Relaxed crystal structures

Fe2Si3 (Pbcn), no spin, relaxed in r2SCAN:
{"group": "Pbcn", "cell": {"a": 10.487, "b": 8.487, "c": 5.245}, "sites": [["Fe", "4c", 0, 0.0388, 0.25], ["Fe", "4c", 0, 0.5765, 0.25], ["Fe", "8d", 0.2458, 0.1883, 0.2331], ["Si", "8d", 0.0748, 0.2083, 0.9448], ["Si", "8d", 0.1295, 0.3928, 0.397], ["Si", "8d", 0.1783, 0.0631, 0.5803]]}

FeRuSi3 (P21/c), relaxed in r2SCAN:
{"group": "P2_1/c", "cell": {"a": 5.426, "b": 10.787, "c": 8.665, "beta": 89.01}, "sites": [["Ru", "4e", 0.2469, -0.0028, 0.0464], ["Fe", "4e", 0.2507, -0.0035, 0.5728], ["Ru", "4e", 0.2363, 0.251, 0.1828], ["Fe", "4e", 0.2683, 0.7567, 0.1932], ["Si", "4e", 0.9294, 0.0832, 0.2123], ["Si", "4e", 0.5657, 0.9304, 0.2098], ["Si", "4e", 0.4043, 0.1351, 0.4027], ["Si", "4e", 0.11, 0.8985, 0.3622], ["Si", "4e", 0.6077, 0.194, 0.0595], ["Si", "4e", 0.928, 0.8169, 0.0644]]}

Fe3Ga2Si3 (P-1), relaxed in r2SCAN:
{"group": "P-1", "cell": {"a": 4.574, "b": 6.34, "c": 7.454, "alpha": 102.59, "beta": 107, "gamma": 100.24}, "sites": [["Fe", "2i", 0.0403, 0.2886, 0.4172], ["Fe", "2i", 0.1332, 0.3156, 0.0556], ["Fe", "2i", 0.3655, 0.0311, 0.2342], ["Ga", "2i", 0.427, 0.6765, 0.0722], ["Ga", "2i", 0.0323, 0.6298, 0.2678], ["Si", "2i", 0.8157, 0.0256, 0.109], ["Si", "2i", 0.2679, 0.0259, 0.5227], ["Si", "2i", 0.5373, 0.4068, 0.3504]]}

Fe3Ru3Al4Si6 (P-4n2), relaxed in r2SCAN:
{"group": "P-4n2", "cell": {"a": 5.525, "c": 13.42}, "sites": [["Ru", "2a", 0, 0, 0], ["Fe", "4e", 0, 0, 0.3109], ["Fe", "2d", 0, 0.5, 0.75], ["Ru", "4h", 0, 0.5, 0.094], ["Si", "4f", 0.1707, 0.3293, 0.25], ["Al", "8i", 0.2763, 0.1276, 0.4383], ["Si", "8i", 0.3162, 0.3496, 0.6594]]}

Re2Fe3Si8 (I41/a), relaxed in r2SCAN:
{"group": "I4_1/a", "origin": 1, "cell": {"a": 5.507, "c": 21.73}, "sites": [["Fe", "4a", 0, 0, 0], ["Re", "8e", 0, 0, 0.1992], ["Fe", "8e", 0, 0, 0.3911], ["Si", "16f", 0.3548, 0.2081, 0.0412], ["Si", "16f", 0.1765, 0.3475, 0.1539]]}

MoFe2Si5 (P-4n2), relaxed in r2SCAN:
{"group": "P-4n2", "cell": {"a": 5.531, "c": 13.242}, "sites": [["Fe", "2a", 0, 0, 0], ["Fe", "4e", 0, 0, 0.3183], ["Fe", "2d", 0, 0.5, 0.75], ["Mo", "4h", 0, 0.5, 0.0849], ["Si", "4f", 0.1652, 0.3348, 0.25], ["Si", "8i", 0.2773, 0.1444, 0.4367], ["Si", "8i", 0.3148, 0.3527, 0.6591]]}

Fe2OsAl2Si3 (P-1), relaxed in r2SCAN:
{"group": "P-1", "cell": {"a": 4.628, "b": 6.497, "c": 7.56, "alpha": 103.16, "beta": 106.94, "gamma": 99.67}, "sites": [["Fe", "2i", 0.0397, 0.2882, 0.4189], ["Os", "2i", 0.1357, 0.3152, 0.0567], ["Fe", "2i", 0.3701, 0.0306, 0.2387], ["Al", "2i", 0.4347, 0.681, 0.0812], ["Al", "2i", 0.041, 0.6397, 0.2788], ["Si", "2i", 0.8007, 0.0293, 0.1122], ["Si", "2i", 0.273, 0.0374, 0.5284], ["Si", "2i", 0.5533, 0.4072, 0.3581]]}

FeOsSi4 (Cmce), relaxed in r2SCAN:
{"group": "Cmce", "cell": {"a": 10.005, "b": 7.923, "c": 7.988}, "sites": [["Fe", "8d", 0.2156, 0, 0], ["Os", "8f", 0.5, 0.3109, 0.1832], ["Si", "16g", 0.1339, 0.2761, 0.0534], ["Si", "16g", 0.3686, 0.0484, 0.2247]]}
